Relaxed structures from a DFT study of As on P's site at the Ga core of the Lomer edge dislocation in GaP (F-43m)

They can include metastable forms and reference structures, such as a clean host or a free molecule. Learned potentials proposed many of the starting structures, and made any amorphous part.

The defect in the dipole's cell (AsGa280P279), relaxed in r2SCAN:
560
Lattice="19.1433 -19.3605 -1.9294 19.1434 19.3605 1.9258 0 0 15.4207" pbc="T T T"
Ga 19.588 -6.183 -0.054
Ga 19.169 -17.302 -0.002
P 17.365 -15.869 -0.002
P 21.184 -15.921 -0.002
Ga 19.656 -11.775 -0.002
Ga 23.499 -11.815 -0.008
Ga 15.901 -11.679 -0.007
Ga 12.145 -11.507 -0.002
P 25.494 -10.459 -0.003
P 21.601 -10.401 -0.011
P 10.207 -10.255 -0.001
P 14.076 -10.262 -0.002
P 17.812 -10.35 -0.01
Ga 8.295 -6.414 -0.001
Ga 12.118 -6.413 -0.002
Ga 15.871 -6.31 -0.002
Ga 23.45 -6.21 -0.004
Ga 27.38 -6.127 -0.003
Ga 31.324 -6.127 -0.003
P 10.207 -5.159 -0.001
P 6.46 -5.023 -0.001
P 13.954 -5.023 -0.001
P 17.646 -4.826 -0.011
P 21.476 -4.814 -0.011
P 25.355 -4.771 -0.003
P 33.347 -4.771 -0.003
P 29.351 -4.656 -0.003
Ga 8.997 -1.189 -0.001
Ga 11.418 -1.188 -0.001
Ga 5.324 -0.791 0
Ga 15.087 -0.787 -0.002
Ga 1.469 -0.715 0
Ga 18.945 -0.713 -0.003
Ga 22.83 -0.669 -0.002
Ga 35.872 -0.67 -0.003
Ga 26.78 -0.575 -0.002
Ga 31.92 -0.575 -0.003
P 18.787 -18.648 1.926
Ga 21.397 -14.555 1.925
Ga 17.582 -14.509 1.926
P 23.407 -13.205 1.925
P 19.543 -13.142 1.925
P 15.834 -12.997 1.926
Ga 10.202 -8.964 1.927
Ga 14.055 -8.967 1.926
Ga 17.775 -9.034 1.927
Ga 21.65 -9.036 1.926
Ga 25.498 -9.027 1.925
P 8.27 -7.704 1.927
P 12.133 -7.702 1.926
P 15.932 -7.626 1.926
As 19.693 -7.587 1.926
P 23.55 -7.615 1.925
P 27.426 -7.563 1.925
Ga 10.207 -3.88 1.927
Ga 6.577 -3.715 1.927
Ga 13.837 -3.714 1.927
Ga 17.463 -3.477 1.926
Ga 21.282 -3.451 1.926
Ga 25.221 -3.373 1.925
Ga 33.479 -3.373 1.925
Ga 29.35 -3.224 1.925
P 8.451 -2.427 1.926
P 11.963 -2.427 1.927
P 4.918 -2.129 1.927
P 15.493 -2.125 1.926
P 19.284 -2.062 1.926
P 23.143 -2.032 1.925
P 35.557 -2.033 1.924
P 27.15 -1.928 1.925
P 31.55 -1.928 1.925
Ga 7.859 1.831 1.927
Ga 12.554 1.833 1.927
Ga 3.885 2.011 1.927
Ga 16.529 2.013 1.926
Ga 20.388 2.059 1.926
Ga 24.174 2.12 1.926
Ga 34.528 2.118 1.924
Ga 27.7 2.574 1.925
Ga 31 2.574 1.925
P 10.207 2.985 1.927
P 5.99 3.329 1.927
P 14.425 3.33 1.926
P 18.373 3.441 1.926
P 22.192 3.492 1.926
P 25.757 3.771 1.925
P 32.943 3.769 1.924
P 29.351 4.12 1.925
Ga 8.27 7.414 1.926
Ga 12.147 7.415 1.926
Ga 16.066 7.555 1.926
Ga 19.903 7.588 1.926
Ga 23.65 7.691 1.925
Ga 27.412 7.854 1.925
P 10.209 8.881 1.927
P 14.067 8.903 1.926
P 17.966 8.971 1.926
P 21.738 9.024 1.925
P 25.48 9.1 1.925
Ga 19.966 13.139 1.926
Ga 23.687 13.051 1.925
Ga 16.109 13.151 1.926
P 18.09 14.533 1.926
P 21.901 14.52 1.926
Ga 19.169 -17.302 3.853
P 17.365 -15.869 3.853
P 21.184 -15.921 3.853
Ga 19.656 -11.775 3.852
Ga 23.499 -11.816 3.858
Ga 15.901 -11.68 3.86
Ga 12.145 -11.507 3.854
P 25.494 -10.459 3.853
P 17.811 -10.35 3.863
P 21.602 -10.402 3.862
P 10.207 -10.255 3.854
P 14.076 -10.262 3.854
Ga 8.295 -6.414 3.855
Ga 12.118 -6.412 3.854
Ga 15.87 -6.31 3.855
Ga 19.587 -6.182 3.905
Ga 23.449 -6.21 3.854
Ga 27.38 -6.127 3.853
Ga 31.324 -6.127 3.853
P 10.206 -5.159 3.854
P 6.46 -5.023 3.854
P 13.954 -5.023 3.854
P 17.645 -4.825 3.863
P 21.476 -4.814 3.863
P 25.355 -4.771 3.853
P 33.347 -4.771 3.852
P 29.351 -4.656 3.853
Ga 8.997 -1.189 3.854
Ga 11.418 -1.188 3.854
Ga 5.324 -0.791 3.855
Ga 15.088 -0.788 3.854
Ga 1.469 -0.715 3.855
Ga 18.944 -0.713 3.855
Ga 22.83 -0.669 3.853
Ga 35.871 -0.67 3.852
Ga 26.78 -0.575 3.852
Ga 31.92 -0.576 3.852
P 7.425 0.515 3.854
P 12.987 0.517 3.854
P 3.519 0.665 3.855
P 16.894 0.667 3.853
P 20.77 0.713 3.853
P 24.656 0.786 3.853
P 34.045 0.785 3.852
P 28.23 1.293 3.852
P 30.471 1.293 3.852
Ga 10.208 4.451 3.854
Ga 6.152 4.712 3.854
Ga 14.264 4.714 3.854
Ga 18.162 4.808 3.854
Ga 21.975 4.853 3.853
Ga 25.659 5.093 3.853
Ga 33.041 5.091 3.852
Ga 29.351 5.367 3.852
P 8.248 5.969 3.854
P 12.168 5.969 3.854
P 16.152 6.159 3.854
P 20.015 6.221 3.854
P 23.721 6.366 3.853
P 27.418 6.572 3.852
P 31.284 6.571 3.852
Ga 10.213 10.326 3.854
Ga 14.076 10.335 3.854
Ga 17.961 10.362 3.854
Ga 21.734 10.364 3.853
Ga 25.488 10.393 3.853
P 16.029 11.747 3.854
P 23.61 11.736 3.853
P 12.145 11.797 3.854
P 19.868 11.77 3.853
Ga 18.273 15.908 3.854
Ga 22.093 15.877 3.853
P 20.273 17.295 3.853
P 18.788 -18.648 5.781
Ga 21.396 -14.555 5.781
Ga 17.583 -14.509 5.781
P 23.409 -13.209 5.785
P 19.543 -13.141 5.781
P 15.832 -13.001 5.786
Ga 10.208 -8.963 5.782
Ga 14.067 -8.968 5.781
Ga 17.821 -8.996 5.782
Ga 21.598 -8.998 5.782
Ga 25.485 -9.026 5.78
P 8.273 -7.704 5.782
P 12.141 -7.704 5.781
P 15.946 -7.625 5.782
P 19.689 -7.59 5.797
P 23.53 -7.613 5.781
P 27.417 -7.564 5.78
Ga 10.206 -3.88 5.782
Ga 6.577 -3.715 5.782
Ga 13.837 -3.714 5.782
Ga 17.457 -3.472 5.788
Ga 21.291 -3.441 5.787
Ga 25.223 -3.372 5.78
Ga 33.479 -3.373 5.78
Ga 29.351 -3.224 5.78
P 8.451 -2.427 5.782
P 11.962 -2.428 5.782
P 4.918 -2.128 5.782
P 15.49 -2.121 5.784
P 19.283 -2.062 5.783
P 23.149 -2.025 5.785
P 35.558 -2.033 5.779
P 27.152 -1.927 5.78
P 31.55 -1.928 5.78
Ga 7.858 1.83 5.782
Ga 12.555 1.833 5.781
Ga 3.885 2.011 5.783
Ga 16.528 2.013 5.781
Ga 20.388 2.06 5.781
Ga 24.174 2.119 5.781
Ga 34.528 2.118 5.779
Ga 27.7 2.574 5.78
Ga 31.001 2.574 5.78
P 10.208 2.985 5.782
P 5.989 3.329 5.782
P 14.425 3.331 5.782
P 18.373 3.441 5.781
P 22.192 3.492 5.781
P 25.758 3.771 5.78
P 32.944 3.77 5.78
P 29.351 4.12 5.78
Ga 8.27 7.414 5.782
Ga 12.147 7.415 5.782
Ga 16.066 7.555 5.782
Ga 19.902 7.589 5.781
Ga 23.65 7.691 5.78
Ga 27.412 7.854 5.78
P 10.209 8.882 5.782
P 14.067 8.903 5.782
P 17.965 8.972 5.782
P 21.738 9.024 5.781
P 25.48 9.1 5.78
Ga 19.966 13.139 5.781
Ga 23.687 13.051 5.781
Ga 16.109 13.151 5.782
P 18.09 14.533 5.781
P 21.901 14.52 5.781
Ga 19.169 -17.303 7.709
P 17.366 -15.869 7.709
P 21.183 -15.922 7.709
Ga 19.655 -11.772 7.708
Ga 23.493 -11.807 7.708
Ga 15.907 -11.671 7.709
Ga 12.146 -11.506 7.709
P 25.491 -10.458 7.708
P 21.593 -10.39 7.708
P 10.208 -10.254 7.709
P 14.077 -10.261 7.709
P 17.819 -10.338 7.709
Ga 8.296 -6.414 7.71
Ga 12.12 -6.413 7.709
Ga 15.871 -6.308 7.709
Ga 19.591 -6.22 7.717
Ga 23.448 -6.208 7.708
Ga 27.378 -6.127 7.708
Ga 31.323 -6.127 7.708
P 10.207 -5.159 7.709
P 6.46 -5.024 7.709
P 13.955 -5.023 7.709
P 17.656 -4.838 7.71
P 21.468 -4.825 7.709
P 25.354 -4.771 7.708
P 33.347 -4.771 7.707
P 29.35 -4.657 7.708
Ga 8.997 -1.189 7.709
Ga 11.418 -1.189 7.709
Ga 5.324 -0.791 7.71
Ga 15.086 -0.786 7.711
Ga 1.469 -0.715 7.71
Ga 18.944 -0.712 7.71
Ga 22.831 -0.664 7.711
Ga 35.871 -0.67 7.707
Ga 26.78 -0.575 7.708
Ga 31.92 -0.576 7.707
P 7.425 0.515 7.71
P 12.986 0.518 7.71
P 3.519 0.665 7.71
P 16.893 0.668 7.709
P 20.769 0.715 7.709
P 24.658 0.789 7.71
P 34.046 0.785 7.707
P 28.231 1.293 7.708
P 30.472 1.294 7.708
Ga 10.208 4.451 7.709
Ga 6.154 4.71 7.712
Ga 14.264 4.714 7.709
Ga 18.162 4.808 7.709
Ga 21.975 4.853 7.708
Ga 25.659 5.094 7.707
Ga 33.039 5.088 7.71
Ga 29.35 5.367 7.708
P 8.248 5.968 7.71
P 12.168 5.97 7.71
P 16.152 6.159 7.709
P 20.015 6.221 7.709
P 23.721 6.366 7.708
P 27.418 6.572 7.708
P 31.283 6.571 7.708
Ga 10.208 10.326 7.709
Ga 14.074 10.335 7.709
Ga 17.961 10.362 7.709
Ga 21.735 10.364 7.708
Ga 25.49 10.393 7.708
P 16.028 11.747 7.709
P 23.611 11.736 7.708
P 12.141 11.797 7.709
P 19.868 11.77 7.709
Ga 18.273 15.908 7.709
Ga 22.093 15.877 7.708
P 20.273 17.295 7.708
P 18.788 -18.649 9.636
Ga 21.396 -14.554 9.636
Ga 17.583 -14.508 9.636
P 23.405 -13.203 9.635
P 19.542 -13.14 9.636
P 15.836 -12.996 9.637
Ga 10.208 -8.963 9.637
Ga 14.068 -8.967 9.636
Ga 17.822 -8.998 9.636
Ga 21.598 -8.999 9.636
Ga 25.483 -9.026 9.635
P 8.273 -7.704 9.637
P 12.142 -7.703 9.637
P 15.947 -7.625 9.636
P 19.689 -7.592 9.637
P 23.53 -7.613 9.635
P 27.417 -7.564 9.635
Ga 10.207 -3.88 9.637
Ga 6.578 -3.715 9.637
Ga 13.838 -3.714 9.636
Ga 17.463 -3.48 9.636
Ga 21.285 -3.45 9.636
Ga 25.221 -3.372 9.635
Ga 33.479 -3.373 9.635
Ga 29.35 -3.225 9.635
P 8.452 -2.427 9.636
P 11.963 -2.428 9.637
P 4.918 -2.129 9.637
P 15.494 -2.125 9.636
P 19.283 -2.063 9.636
P 23.144 -2.03 9.636
P 35.557 -2.033 9.634
P 27.15 -1.928 9.635
P 31.55 -1.928 9.635
Ga 7.858 1.83 9.638
Ga 12.553 1.834 9.637
Ga 3.885 2.011 9.638
Ga 16.528 2.015 9.636
Ga 20.387 2.061 9.636
Ga 24.175 2.122 9.636
Ga 34.528 2.118 9.635
Ga 27.7 2.574 9.635
Ga 31 2.573 9.636
P 10.208 2.986 9.637
P 5.99 3.328 9.639
P 14.424 3.331 9.637
P 18.373 3.442 9.637
P 22.192 3.493 9.636
P 25.758 3.773 9.636
P 32.943 3.768 9.637
P 29.351 4.12 9.635
Ga 8.268 7.415 9.637
Ga 12.146 7.415 9.637
Ga 16.065 7.555 9.637
Ga 19.902 7.589 9.636
Ga 23.65 7.691 9.636
Ga 27.412 7.855 9.635
P 10.207 8.882 9.637
P 14.066 8.903 9.637
P 17.965 8.972 9.637
P 21.738 9.024 9.636
P 25.481 9.1 9.636
Ga 19.966 13.139 9.636
Ga 23.687 13.051 9.635
Ga 16.109 13.152 9.637
P 18.089 14.533 9.636
P 21.901 14.52 9.636
Ga 19.169 -17.303 11.563
P 17.366 -15.869 11.563
P 21.183 -15.922 11.563
Ga 19.655 -11.772 11.564
Ga 23.493 -11.807 11.563
Ga 15.907 -11.671 11.564
Ga 12.146 -11.506 11.564
P 25.491 -10.458 11.563
P 21.593 -10.39 11.563
P 10.208 -10.254 11.565
P 14.077 -10.261 11.564
P 17.819 -10.337 11.564
Ga 8.296 -6.413 11.565
Ga 12.12 -6.413 11.564
Ga 15.871 -6.308 11.563
Ga 19.591 -6.219 11.556
Ga 23.448 -6.208 11.562
Ga 27.378 -6.127 11.563
Ga 31.323 -6.127 11.563
P 10.207 -5.159 11.565
P 6.46 -5.023 11.565
P 13.955 -5.023 11.564
P 17.656 -4.837 11.562
P 21.468 -4.825 11.563
P 25.354 -4.771 11.563
P 33.347 -4.771 11.563
P 29.35 -4.657 11.563
Ga 8.997 -1.19 11.564
Ga 11.419 -1.189 11.565
Ga 5.324 -0.792 11.565
Ga 15.086 -0.786 11.562
Ga 1.469 -0.715 11.565
Ga 18.945 -0.712 11.563
Ga 22.832 -0.665 11.561
Ga 35.872 -0.671 11.562
Ga 26.78 -0.575 11.563
Ga 31.92 -0.576 11.562
P 7.426 0.513 11.565
P 12.986 0.517 11.564
P 3.519 0.664 11.565
P 16.894 0.668 11.563
P 20.77 0.715 11.563
P 24.658 0.789 11.562
P 34.046 0.784 11.562
P 28.23 1.293 11.563
P 30.47 1.293 11.563
Ga 10.207 4.451 11.565
Ga 6.151 4.713 11.565
Ga 14.264 4.714 11.565
Ga 18.162 4.808 11.564
Ga 21.975 4.853 11.564
Ga 25.659 5.094 11.564
Ga 33.042 5.092 11.563
Ga 29.351 5.367 11.563
P 8.247 5.969 11.565
P 12.167 5.97 11.565
P 16.152 6.159 11.564
P 20.015 6.221 11.564
P 23.722 6.366 11.563
P 27.418 6.572 11.563
P 31.284 6.572 11.563
Ga 10.207 10.326 11.565
Ga 14.074 10.335 11.565
Ga 17.961 10.362 11.564
Ga 21.735 10.364 11.563
Ga 25.49 10.393 11.563
P 16.028 11.747 11.564
P 23.611 11.736 11.563
P 12.14 11.796 11.564
P 19.868 11.77 11.564
Ga 18.273 15.908 11.564
Ga 22.093 15.877 11.564
P 20.274 17.295 11.563
P 18.788 -18.648 13.491
Ga 21.396 -14.555 13.49
Ga 17.583 -14.509 13.491
P 23.409 -13.209 13.487
P 19.543 -13.142 13.49
P 15.832 -13.001 13.487
Ga 10.208 -8.963 13.492
Ga 14.067 -8.968 13.492
Ga 17.821 -8.995 13.491
Ga 21.599 -8.998 13.49
Ga 25.485 -9.027 13.491
P 8.273 -7.704 13.492
P 12.141 -7.703 13.492
P 15.945 -7.624 13.491
P 19.689 -7.59 13.476
P 23.531 -7.613 13.49
P 27.417 -7.564 13.49
Ga 10.206 -3.88 13.492
Ga 6.577 -3.715 13.492
Ga 13.837 -3.715 13.492
Ga 17.456 -3.472 13.485
Ga 21.29 -3.442 13.485
Ga 25.223 -3.372 13.49
Ga 33.48 -3.373 13.49
Ga 29.351 -3.224 13.49
P 8.451 -2.427 13.492
P 11.962 -2.428 13.493
P 4.918 -2.129 13.493
P 15.49 -2.121 13.488
P 19.283 -2.062 13.489
P 23.148 -2.025 13.488
P 35.558 -2.033 13.49
P 27.151 -1.928 13.49
P 31.55 -1.928 13.49
Ga 7.858 1.83 13.492
Ga 12.555 1.833 13.492
Ga 3.885 2.011 13.492
Ga 16.529 2.013 13.491
Ga 20.388 2.06 13.491
Ga 24.174 2.119 13.492
Ga 34.528 2.118 13.489
Ga 27.7 2.574 13.49
Ga 31 2.573 13.49
P 10.208 2.985 13.492
P 5.99 3.328 13.491
P 14.425 3.331 13.492
P 18.374 3.441 13.492
P 22.192 3.492 13.492
P 25.757 3.771 13.491
P 32.943 3.768 13.488
P 29.35 4.119 13.49
Ga 8.268 7.415 13.492
Ga 12.146 7.415 13.492
Ga 16.066 7.555 13.492
Ga 19.903 7.589 13.492
Ga 23.65 7.691 13.491
Ga 27.413 7.855 13.491
P 10.207 8.882 13.492
P 14.066 8.903 13.492
P 17.965 8.972 13.492
P 21.738 9.024 13.491
P 25.481 9.1 13.491
Ga 19.966 13.139 13.492
Ga 23.687 13.051 13.491
Ga 16.109 13.151 13.492
P 18.09 14.533 13.492
P 21.901 14.52 13.491
P 7.425 0.515 15.42
P 12.987 0.517 15.42
P 3.519 0.665 15.421
P 16.894 0.667 15.419
P 20.769 0.714 15.419
P 24.656 0.786 15.419
P 34.046 0.785 15.417
P 28.23 1.293 15.418
P 30.471 1.294 15.418
Ga 10.208 4.451 15.42
Ga 6.154 4.71 15.418
Ga 14.264 4.714 15.419
Ga 18.162 4.808 15.419
Ga 21.975 4.853 15.419
Ga 25.659 5.093 15.418
Ga 33.039 5.088 15.415
Ga 29.35 5.367 15.418
P 8.248 5.968 15.419
P 12.168 5.969 15.419
P 16.152 6.158 15.42
P 20.015 6.221 15.419
P 23.721 6.366 15.418
P 27.417 6.572 15.418
P 31.283 6.571 15.417
Ga 10.208 10.326 15.42
Ga 14.074 10.335 15.42
Ga 17.961 10.362 15.42
Ga 21.735 10.364 15.419
Ga 25.49 10.393 15.418
P 16.028 11.747 15.42
P 23.611 11.736 15.418
P 12.141 11.797 15.42
P 19.868 11.77 15.419
Ga 18.273 15.908 15.419
Ga 22.093 15.877 15.419
P 20.273 17.295 15.419
